Relaxed structures: Pt2PdGe

In Pt2PdGe, a fraction x of the Pd atoms was replaced by Ag. Every composition used one cell of 16 atoms with 4 of these sites, and the atoms and the lattice relaxed.

Pt2PdGe (C2/m), relaxed in r2SCAN:
{"group": "C2/m", "cell": {"a": 7.79, "b": 7.916, "c": 5.467, "beta": 133.74}, "sites": [["Ge", "4i", 0.2317, 0.5, 0.5139], ["Pd", "4i", 0.2189, 0.5, 0.0557], ["Pt", "4g", 0, 0.1983, 0], ["Pt", "4h", 0, 0.269, 0.5]]}

Pt2PdGe (C2/m), relaxed in PBEsol:
{"group": "C2/m", "cell": {"a": 7.693, "b": 7.806, "c": 5.471, "beta": 133.56}, "sites": [["Ge", "4i", 0.2378, 0.5, 0.5083], ["Pd", "4i", 0.212, 0.5, 0.0359], ["Pt", "4g", 0, 0.1989, 0], ["Pt", "4h", 0, 0.2629, 0.5]]}

Pt2PdGe (C2/m), relaxed in r2SCAN+D3(BJ):
{"group": "C2/m", "cell": {"a": 7.728, "b": 7.858, "c": 5.448, "beta": 133.66}, "sites": [["Ge", "4i", 0.2337, 0.5, 0.5123], ["Pd", "4i", 0.2168, 0.5, 0.05], ["Pt", "4g", 0, 0.1985, 0], ["Pt", "4h", 0, 0.2673, 0.5]]}

Pt2PdGe (C2/m), relaxed in HSE06:
{"group": "C2/m", "cell": {"a": 7.772, "b": 7.863, "c": 5.464, "beta": 133.77}, "sites": [["Ge", "4i", 0.2328, 0.5, 0.5111], ["Pd", "4i", 0.2188, 0.5, 0.0529], ["Pt", "4g", 0, 0.1982, 0], ["Pt", "4h", 0, 0.2691, 0.5]]}

Pt8AgPd3Ge4 (Cm), relaxed in PBEsol:
{"group": "Cm", "cell": {"a": 8.017, "b": 7.783, "c": 7.715, "beta": 91.05}, "sites": [["Ag", "2a", 0.0275, 0.5, 0.8004], ["Ge", "2a", 0.239, 0, 0.9937], ["Ge", "2a", 0.2462, 0.5, 0.4819], ["Ge", "2a", 0.2512, 0, 0.5121], ["Ge", "2a", 0.2628, 0.5, 0.0304], ["Pd", "2a", 0.0125, 0, 0.306], ["Pd", "2a", 0.4764, 0.5, 0.6944], ["Pd", "2a", 0.4865, 0, 0.1893], ["Pt", "4b", 0.0008, 0.3026, 0.4977], ["Pt", "4b", 0.2492, 0.2564, 0.2505], ["Pt", "4b", 0.2507, 0.228, 0.7502], ["Pt", "4b", 0.4982, 0.2988, 0.9974]]}

Pt8AgPd3Ge4 (Cm), relaxed in r2SCAN+D3(BJ):
{"group": "Cm", "cell": {"a": 7.987, "b": 7.83, "c": 7.749, "beta": 91.38}, "sites": [["Ag", "2a", 0.0365, 0.5, 0.802], ["Ge", "2a", 0.2366, 0, 0.9884], ["Ge", "2a", 0.244, 0.5, 0.4751], ["Ge", "2a", 0.2531, 0, 0.5165], ["Ge", "2a", 0.2655, 0.5, 0.0383], ["Pd", "2a", 0.0185, 0, 0.3088], ["Pd", "2a", 0.4683, 0.5, 0.6921], ["Pd", "2a", 0.4803, 0, 0.186], ["Pt", "4b", 0.0007, 0.3035, 0.4982], ["Pt", "4b", 0.249, 0.2599, 0.251], ["Pt", "4b", 0.2508, 0.2225, 0.7502], ["Pt", "4b", 0.498, 0.2994, 0.9971]]}

Pt8AgPd3Ge4 (Cm), relaxed in HSE06:
{"group": "Cm", "cell": {"a": 7.994, "b": 7.835, "c": 7.804, "beta": 91.35}, "sites": [["Ag", "2a", 0.0392, 0.5, 0.8003], ["Ge", "2a", 0.2372, 0, 0.9901], ["Ge", "2a", 0.2445, 0.5, 0.4745], ["Ge", "2a", 0.2522, 0, 0.5151], ["Ge", "2a", 0.2663, 0.5, 0.0403], ["Pd", "2a", 0.0183, 0, 0.308], ["Pd", "2a", 0.4646, 0.5, 0.6933], ["Pd", "2a", 0.4808, 0, 0.1866], ["Pt", "4b", 0.0008, 0.3034, 0.4981], ["Pt", "4b", 0.2491, 0.2602, 0.2509], ["Pt", "4b", 0.2506, 0.2186, 0.7501], ["Pt", "4b", 0.498, 0.2991, 0.9968]]}

Pt4AgPdGe2 (Cm), relaxed in r2SCAN:
{"group": "Cm", "cell": {"a": 7.735, "b": 7.901, "c": 5.565, "beta": 132.77}, "sites": [["Ag", "2a", 0.2235, 0.5, 0.0593], ["Ge", "2a", 0.2308, 0.5, 0.5264], ["Ge", "2a", 0.253, 0, 0.4709], ["Pd", "2a", 0.2924, 0, 0.9458], ["Pt", "4b", 0.0023, 0.196, 0.9975], ["Pt", "4b", 0.4978, 0.2306, 0.5012]]}

Pt4AgPdGe2 (Cm), relaxed in r2SCAN+D3(BJ):
{"group": "Cm", "cell": {"a": 7.676, "b": 7.816, "c": 5.549, "beta": 132.65}, "sites": [["Ag", "2a", 0.2198, 0.5, 0.0505], ["Ge", "2a", 0.2326, 0.5, 0.5226], ["Ge", "2a", 0.2513, 0, 0.4747], ["Pd", "2a", 0.2953, 0, 0.9539], ["Pt", "4b", 0.0027, 0.1955, 0.9979], ["Pt", "4b", 0.4978, 0.2332, 0.5012]]}

Pt4AgPdGe2 (Cm), relaxed in HSE06:
{"group": "Cm", "cell": {"a": 7.715, "b": 7.83, "c": 5.574, "beta": 132.71}, "sites": [["Ag", "2a", 0.2206, 0.5, 0.0517], ["Ge", "2a", 0.232, 0.5, 0.5233], ["Ge", "2a", 0.251, 0, 0.4749], ["Pd", "2a", 0.2952, 0, 0.9518], ["Pt", "4b", 0.003, 0.1947, 0.9981], ["Pt", "4b", 0.4976, 0.2317, 0.5011]]}

Pt8Ag3PdGe4 (Cm), relaxed in PBEsol:
{"group": "Cm", "cell": {"a": 8.269, "b": 7.819, "c": 7.617, "beta": 90.74}, "sites": [["Ag", "2a", 0.0139, 0, 0.3095], ["Ag", "2a", 0.0248, 0.5, 0.8051], ["Ag", "2a", 0.4737, 0.5, 0.692], ["Ge", "2a", 0.2299, 0.5, 0.4765], ["Ge", "2a", 0.2406, 0, 0.9945], ["Ge", "2a", 0.2603, 0.5, 0.027], ["Ge", "2a", 0.2689, 0, 0.511], ["Pd", "2a", 0.4885, 0, 0.1816], ["Pt", "4b", 0.0012, 0.3004, 0.4987], ["Pt", "4b", 0.2495, 0.2274, 0.7514], ["Pt", "4b", 0.251, 0.2547, 0.252], ["Pt", "4b", 0.498, 0.3055, 0.9993]]}

Pt8Ag3PdGe4 (Cm), relaxed in r2SCAN+D3(BJ):
{"group": "Cm", "cell": {"a": 8.205, "b": 7.876, "c": 7.691, "beta": 90.99}, "sites": [["Ag", "2a", 0.0214, 0, 0.3105], ["Ag", "2a", 0.0363, 0.5, 0.8049], ["Ag", "2a", 0.4605, 0.5, 0.6923], ["Ge", "2a", 0.2253, 0.5, 0.4663], ["Ge", "2a", 0.2384, 0, 0.9904], ["Ge", "2a", 0.2628, 0.5, 0.0357], ["Ge", "2a", 0.2726, 0, 0.5151], ["Pd", "2a", 0.4822, 0, 0.179], ["Pt", "4b", 0.0014, 0.2982, 0.5002], ["Pt", "4b", 0.2492, 0.2187, 0.7517], ["Pt", "4b", 0.2518, 0.2588, 0.2521], ["Pt", "4b", 0.4979, 0.3051, 0.9989]]}

Pt8Ag3PdGe4 (Cm), relaxed in HSE06:
{"group": "Cm", "cell": {"a": 8.208, "b": 7.888, "c": 7.77, "beta": 90.85}, "sites": [["Ag", "2a", 0.02, 0, 0.3096], ["Ag", "2a", 0.0398, 0.5, 0.8031], ["Ag", "2a", 0.4558, 0.5, 0.6944], ["Ge", "2a", 0.2234, 0.5, 0.4626], ["Ge", "2a", 0.24, 0, 0.9925], ["Ge", "2a", 0.263, 0.5, 0.0382], ["Ge", "2a", 0.2728, 0, 0.5129], ["Pd", "2a", 0.484, 0, 0.1785], ["Pt", "4b", 0.0015, 0.2975, 0.5008], ["Pt", "4b", 0.2492, 0.2131, 0.7517], ["Pt", "4b", 0.252, 0.258, 0.2525], ["Pt", "4b", 0.498, 0.3057, 0.999]]}

Pt2AgGe (C2/m), relaxed in r2SCAN:
{"group": "C2/m", "cell": {"a": 7.652, "b": 8.044, "c": 5.619, "beta": 131.98}, "sites": [["Ag", "4i", 0.2247, 0, 0.5716], ["Ge", "4i", 0.2492, 0.5, 0.9449], ["Pt", "4g", 0, 0.2259, 0], ["Pt", "4h", 0, 0.2977, 0.5]]}

Pt2AgGe (C2/m), relaxed in PBEsol:
{"group": "C2/m", "cell": {"a": 7.546, "b": 7.822, "c": 5.628, "beta": 131.53}, "sites": [["Ag", "4i", 0.2069, 0, 0.5357], ["Ge", "4i", 0.2454, 0.5, 0.9625], ["Pt", "4g", 0, 0.2369, 0], ["Pt", "4h", 0, 0.3028, 0.5]]}

Pt2AgGe (C2/m), relaxed in r2SCAN+D3(BJ):
{"group": "C2/m", "cell": {"a": 7.588, "b": 7.89, "c": 5.618, "beta": 131.68}, "sites": [["Ag", "4i", 0.2156, 0, 0.5546], ["Ge", "4i", 0.2483, 0.5, 0.9546], ["Pt", "4g", 0, 0.2309, 0], ["Pt", "4h", 0, 0.3014, 0.5]]}

Pt2AgGe (C2/m), relaxed in HSE06:
{"group": "C2/m", "cell": {"a": 7.617, "b": 7.888, "c": 5.66, "beta": 131.61}, "sites": [["Ag", "4i", 0.2144, 0, 0.5516], ["Ge", "4i", 0.2474, 0.5, 0.9536], ["Pt", "4g", 0, 0.2309, 0], ["Pt", "4h", 0, 0.3025, 0.5]]}
